Relaxed structures: Fm-3m NaCl(100) on I4mm BaSrTi2O6(110) [perovskite (100)]

2 cells of NaCl(100) on 1 of BaSrTi2O6(110), with [010] along [1-11]; the film is strained by +1.0% and +0.5% in the plane and −0.1% along its normal. The learned potential PET-MAD placed the film on the substrate, for up to three pairs of terminations. DFT then relaxed up to 6 Å on each side of the interface, with the rest of the substrate held and the rest of the film rigid, and the same atoms of each slab alone.

The interface (5 Ba, 14 Cl, 14 Na, 30 O, 5 Sr and 10 Ti atoms), relaxed in r2SCAN+rVV10:
78
Lattice="5.5915 0 0 -0.0288 5.5914 0 0 0 50.4" pbc="T T F"
O 2.719 0.034 6.839
Ba 2.768 2.816 6.828
O 5.54 2.867 6.839
Sr 0 0.008 7.114
Ti 2.793 0.007 8.736
O 4.146 1.434 8.747
Ti -0.013 2.805 8.736
O 1.347 1.451 8.764
O 1.335 4.23 8.78
O 4.117 4.235 8.761
Ba 5.572 0.024 10.793
O 2.752 0.059 10.766
Sr 2.778 2.807 10.789
O 5.513 2.838 10.766
O 1.331 1.457 12.722
O 4.134 1.45 12.717
Ti -0.013 2.795 12.722
O 1.324 4.246 12.727
O 4.112 4.253 12.722
Ti 2.768 5.59 12.722
O 2.739 0.049 14.694
Sr 5.584 0.007 14.694
Ba 2.758 2.819 14.694
O 5.528 2.852 14.694
O 1.331 1.457 16.666
O 4.134 1.45 16.671
Ti -0.013 2.795 16.666
O 1.324 4.246 16.661
O 4.112 4.253 16.666
Ti 2.768 5.59 16.666
Ba 5.568 0.024 18.638
O 2.747 0.056 18.638
Sr 2.774 2.803 18.638
O 5.521 2.845 18.638
Ti 2.843 0.023 20.595
O 4.11 1.434 20.598
O 1.315 1.457 20.605
Ti 0.033 2.82 20.596
O 1.299 4.232 20.611
O 4.087 4.243 20.597
Sr 0.032 0.03 22.638
O 2.71 0.043 22.576
Ba 2.777 2.83 22.605
O 5.511 2.837 22.574
Ti 2.882 0.032 24.482
O 1.265 1.439 24.529
O 4.096 1.417 24.539
Ti 0.063 2.826 24.482
O 1.263 4.232 24.53
O 4.092 4.276 24.531
Na 5.556 0.039 26.382
Na 2.733 2.831 26.528
Cl 2.705 0.038 26.99
Cl 5.488 2.839 26.992
Cl 5.523 0.041 29.63
Cl 2.713 2.836 29.612
Na 2.729 0.04 29.719
Na 5.51 2.837 29.719
Cl 2.727 0.041 32.446
Na 5.523 0.041 32.446
Na 2.713 2.837 32.446
Cl 5.509 2.837 32.446
Na 2.727 0.041 35.221
Cl 5.523 0.041 35.221
Cl 2.713 2.837 35.221
Na 5.509 2.837 35.221
Cl 2.727 0.041 37.995
Na 5.523 0.041 37.995
Na 2.713 2.837 37.995
Cl 5.509 2.837 37.995
Na 2.74 0.048 40.787
Cl 5.526 0.041 40.756
Cl 2.716 2.837 40.756
Na 5.522 2.844 40.787
Na 5.528 0.043 43.489
Na 2.718 2.839 43.489
Cl 2.732 0.041 43.593
Cl 5.513 2.837 43.593

The strained slab of Fm-3m NaCl(100) alone (14 Cl and 14 Na atoms), relaxed in r2SCAN+rVV10:
28
Lattice="5.5915 0 0 -0.0288 5.5914 0 0 0 30.24" pbc="T T F"
Cl 2.726 0.043 6.753
Cl 5.507 2.839 6.75
Na 5.523 0.046 6.858
Na 2.712 2.84 6.856
Na 2.726 0.039 9.546
Na 5.506 2.832 9.545
Cl 5.521 0.037 9.583
Cl 2.71 2.832 9.582
Cl 2.721 0.043 12.343
Na 5.517 0.043 12.343
Na 2.707 2.838 12.343
Cl 5.502 2.838 12.343
Na 2.721 0.043 15.117
Cl 5.517 0.043 15.117
Cl 2.707 2.838 15.117
Na 5.502 2.838 15.117
Cl 2.721 0.043 17.891
Na 5.517 0.043 17.891
Na 2.707 2.838 17.891
Cl 5.502 2.838 17.891
Na 2.734 0.05 20.683
Cl 5.52 0.043 20.653
Cl 2.71 2.839 20.653
Na 5.515 2.845 20.683
Na 5.522 0.045 23.386
Na 2.712 2.841 23.386
Cl 2.726 0.043 23.49
Cl 5.507 2.838 23.49

The interface (5 Ba, 14 Cl, 14 Na, 30 O, 5 Sr and 10 Ti atoms), relaxed in r2SCAN+rVV10:
78
Lattice="5.5915 0 0 -0.0288 5.5914 0 0 0 50.4" pbc="T T F"
O 4.052 1.434 6.624
O 1.283 1.476 6.631
O 1.266 4.208 6.619
O 4.03 4.243 6.636
Ti 2.86 0.03 6.737
Ti 0.057 2.826 6.734
Ba 5.584 0.033 8.538
Sr 2.8 2.828 8.458
O 2.732 0.042 8.595
O 5.501 2.837 8.594
Ti 2.846 0.019 10.588
O 1.296 1.448 10.579
O 4.104 1.436 10.561
Ti 0.034 2.813 10.588
O 1.292 4.233 10.577
O 4.089 4.256 10.567
O 2.739 0.049 12.533
Sr 5.584 0.007 12.533
Ba 2.758 2.819 12.533
O 5.528 2.852 12.533
O 1.331 1.457 14.505
O 4.134 1.45 14.51
Ti -0.013 2.795 14.505
O 1.324 4.246 14.5
O 4.112 4.253 14.505
Ti 2.768 5.59 14.505
Ba 5.568 0.024 16.477
O 2.747 0.056 16.477
Sr 2.774 2.803 16.477
O 5.521 2.845 16.477
O 1.331 1.457 18.448
O 4.134 1.45 18.444
Ti -0.013 2.795 18.448
O 4.112 4.253 18.448
Ti 2.768 5.59 18.448
O 1.324 4.246 18.454
O 2.738 0.045 20.411
Sr 5.581 0.016 20.379
Ba 2.756 2.823 20.383
O 5.532 2.848 20.411
Ti 2.787 0.024 22.43
O 1.34 1.443 22.394
O 4.142 1.437 22.387
Ti 5.566 2.818 22.43
O 1.333 4.231 22.396
O 4.125 4.242 22.39
Sr 2.763 2.825 24.087
Ba 5.565 0.032 24.267
O 2.757 0.047 24.357
O 5.516 2.835 24.357
Na 2.753 0.039 26.873
Na 5.528 2.833 26.874
Cl 2.731 2.835 27.026
Cl 5.545 0.037 27.284
Cl 2.746 0.037 29.828
Na 2.73 2.832 29.85
Cl 5.526 2.832 29.828
Na 5.541 0.036 29.946
Na 2.744 0.036 32.642
Cl 5.54 0.036 32.642
Cl 2.73 2.832 32.642
Na 5.526 2.832 32.642
Cl 2.744 0.036 35.416
Na 5.54 0.036 35.416
Na 2.73 2.832 35.416
Cl 5.526 2.832 35.416
Na 2.744 0.036 38.19
Cl 5.54 0.036 38.19
Cl 2.73 2.832 38.19
Na 5.526 2.832 38.19
Cl 2.748 0.037 40.952
Na 5.553 0.043 40.983
Na 2.743 2.839 40.983
Cl 5.529 2.832 40.952
Na 2.75 0.038 43.685
Na 5.531 2.834 43.685
Cl 5.545 0.036 43.789
Cl 2.734 2.832 43.789
